Relaxed structures: Pnma Nd2S3(101) on R-3m KSmS2(10-14)

1 cell of Nd2S3(101) on 2 of KSmS2(10-14), with [010] along [1-210]; the film is strained by +1.8% and +0.5% in the plane and −1.1% along its normal. The learned potential PET-MAD placed the film on the substrate, for up to three pairs of terminations. DFT then relaxed up to 6 Å on each side of the interface, with the rest of the substrate held and the rest of the film rigid, and the same atoms of each slab alone.

The interface (14 K, 32 Nd, 76 S and 14 Sm atoms), relaxed in r2SCAN+rVV10:
136
Lattice="4.1143 0 0 0 17.3967 0 0 0 60.48" pbc="T T F"
K 0.004 5.795 6.726
S 2.059 8.332 6.703
K 0.004 14.493 6.726
S 2.059 17.031 6.703
Sm 0 1.358 7.076
S 2.057 3.274 7.05
Sm 0 10.056 7.076
S 2.057 11.972 7.05
S 4.114 1.486 9.708
S 4.114 10.185 9.708
Sm 2.057 3.388 9.791
K 2.057 7.685 9.781
Sm 2.057 12.087 9.791
K 2.057 16.383 9.781
S 4.113 5.24 9.972
S 4.113 13.938 9.972
S 2.057 3.343 12.554
S 2.057 12.041 12.554
K 0 0.914 12.72
Sm 0 5.263 12.72
K 0 9.612 12.72
Sm 0 13.962 12.72
S 2.057 7.184 12.885
S 2.057 15.882 12.885
S 0 5.289 15.539
S 0 13.987 15.539
K 2.057 2.86 15.704
Sm 2.057 7.209 15.704
K 2.057 11.559 15.704
Sm 2.057 15.908 15.704
S 0 0.431 15.87
S 0 9.13 15.87
S 2.057 7.235 18.523
S 2.057 15.933 18.523
Sm 0 0.457 18.689
K 0 4.806 18.689
Sm 0 9.155 18.689
K 0 13.505 18.689
S 2.057 2.377 18.855
S 2.057 11.076 18.855
S 0 9.202 21.45
S 0 0.386 21.491
K 2.058 6.661 21.503
Sm 2.058 2.237 21.673
Sm 2.058 11.13 21.693
S 0 4.187 21.776
K 2.057 15.482 22.034
S 0 13.027 22.098
S 2.058 6.127 24.447
K 0 8.641 24.359
S 2.058 2.276 24.547
Sm 0.001 4.121 24.506
S 2.058 10.936 24.491
Sm 0 12.735 24.937
S 2.058 14.578 25.668
K 0.001 0.052 26.433
Nd 2.058 6.733 27.065
S 0.001 4.631 27.322
S 0.001 8.577 27.446
S 0.001 11.921 27.806
Nd 2.058 13.886 28.402
Nd 2.058 10.058 29.04
S 2.058 0.957 29.056
Nd 2.058 3.652 29.152
S 0.001 15.389 29.436
S 2.058 6.599 29.776
S 2.058 12.354 30.931
Nd 0 0.499 31.001
S 0.001 3.551 30.968
S 0.001 9.459 31.01
Nd 0.001 6.584 31.585
Nd 0.001 14.027 32.056
S 2.058 16.018 32.205
S 2.057 1.641 33.037
S 2.058 5.386 33.113
Nd 2.058 10.111 33.146
Nd 0.002 3.396 33.916
S 0.001 8.121 33.947
S 0.002 11.866 34.029
S 0 14.927 34.826
Nd 2.058 16.952 35.007
Nd 2.058 6.972 35.593
Nd 2.058 13.045 35.852
S 2.058 4.101 35.969
S 0.003 1.217 36.062
S 2.06 9.972 36.212
S 4.114 6.776 37.524
S 2.056 15.536 37.678
S 0.001 12.651 37.766
Nd 0.002 3.707 37.884
Nd 0.002 9.78 38.142
Nd 0.003 17.195 38.731
S 2.06 1.827 38.908
S 2.057 4.885 39.71
S 2.058 8.63 39.786
Nd 2.058 13.355 39.819
Nd 0.002 6.64 40.589
S 0.001 11.365 40.62
S 0.002 15.109 40.702
S 0 0.774 41.5
Nd 2.058 2.799 41.68
Nd 2.058 10.216 42.267
Nd 2.058 16.288 42.526
S 2.058 7.345 42.643
S 0.003 4.461 42.735
S 2.06 13.216 42.885
S 4.114 10.02 44.197
S 2.056 1.383 44.351
S 0.001 15.895 44.439
Nd 0.002 6.951 44.557
Nd 0.002 13.024 44.815
Nd 0.003 3.042 45.405
S 2.06 5.071 45.582
S 2.057 8.129 46.383
S 2.058 11.873 46.46
Nd 2.058 16.599 46.493
Nd 0.002 9.884 47.263
S 0.001 14.608 47.294
S 0.002 0.956 47.375
S 0 3.978 48.234
Nd 2.058 5.967 48.347
Nd 2.058 13.457 48.956
Nd 2.059 2.086 49.493
S 0.003 7.689 49.477
S 2.06 10.608 49.492
S 2.06 16.388 49.631
S 2.059 4.724 51.042
S 0.002 13.328 50.957
S 0.002 1.683 51.362
Nd 0.002 10.147 51.514
Nd 0 16.408 51.556
Nd 0.003 6.33 51.928
S 2.059 8.229 52.575
S 2.056 11.464 53.464
S 2.06 15.386 53.5
Nd 4.113 13.357 53.724

The strained slab of Pnma Nd2S3(101) alone (32 Nd and 48 S atoms), relaxed in r2SCAN+rVV10:
80
Lattice="4.1143 0 0 0 17.3967 0 0 0 40.32" pbc="T T F"
Nd 2.056 6.548 6.894
S 4.114 4.553 7.084
S 4.113 8.406 7.09
S 4.114 11.679 7.965
Nd 2.057 13.537 8.656
Nd 2.057 9.766 8.932
Nd 2.056 3.536 8.98
S 2.056 0.881 9.11
S 4.114 15.191 9.415
S 2.056 6.627 9.568
S 4.113 3.556 10.841
Nd 4.113 0.435 10.935
S 0 9.324 10.939
S 2.057 12.223 11.024
Nd 4.114 6.488 11.492
Nd 4.114 13.975 12.078
S 2.056 15.936 12.178
S 2.055 1.574 12.991
S 2.057 5.319 13.068
Nd 2.057 10.044 13.101
Nd 0.001 3.329 13.871
S 0 8.054 13.902
S 0 11.798 13.983
S 4.113 14.86 14.781
Nd 2.057 16.885 14.961
Nd 2.056 6.905 15.548
Nd 2.057 12.977 15.807
S 2.057 4.034 15.924
S 0.001 1.15 16.016
S 2.058 9.905 16.167
S 4.112 6.709 17.479
S 2.055 15.469 17.633
S 0 12.584 17.721
Nd 0 3.64 17.838
Nd 0 9.713 18.097
Nd 0.001 17.128 18.686
S 2.058 1.76 18.863
S 2.055 4.818 19.665
S 2.057 8.562 19.741
Nd 2.057 13.288 19.774
Nd 0.001 6.573 20.544
S 0 11.298 20.575
S 0 15.042 20.657
S 4.113 0.707 21.454
Nd 2.057 2.732 21.635
Nd 2.056 10.149 22.221
Nd 2.057 16.221 22.48
S 2.057 7.278 22.598
S 0.001 4.394 22.69
S 2.058 13.149 22.84
S 4.112 9.953 24.152
S 2.055 1.316 24.306
S 0 15.828 24.394
Nd 0 6.884 24.512
Nd 0 12.956 24.77
Nd 0.001 2.975 25.36
S 2.058 5.004 25.536
S 2.055 8.062 26.338
S 2.057 11.806 26.415
Nd 2.057 16.532 26.448
Nd 0.001 9.816 27.217
S 0 14.541 27.248
S 0 0.889 27.33
S 4.113 3.911 28.189
Nd 2.057 5.9 28.302
Nd 2.057 13.39 28.911
Nd 2.058 2.019 29.448
S 0.001 7.622 29.432
S 2.058 10.541 29.447
S 2.058 16.321 29.585
S 0 13.261 30.912
S 2.057 4.657 30.996
S 0 1.616 31.317
Nd 0 10.079 31.469
Nd 4.113 16.341 31.511
Nd 0.001 6.263 31.883
S 2.057 8.162 32.53
S 2.054 11.397 33.419
S 2.058 15.318 33.455
Nd 4.111 13.29 33.678
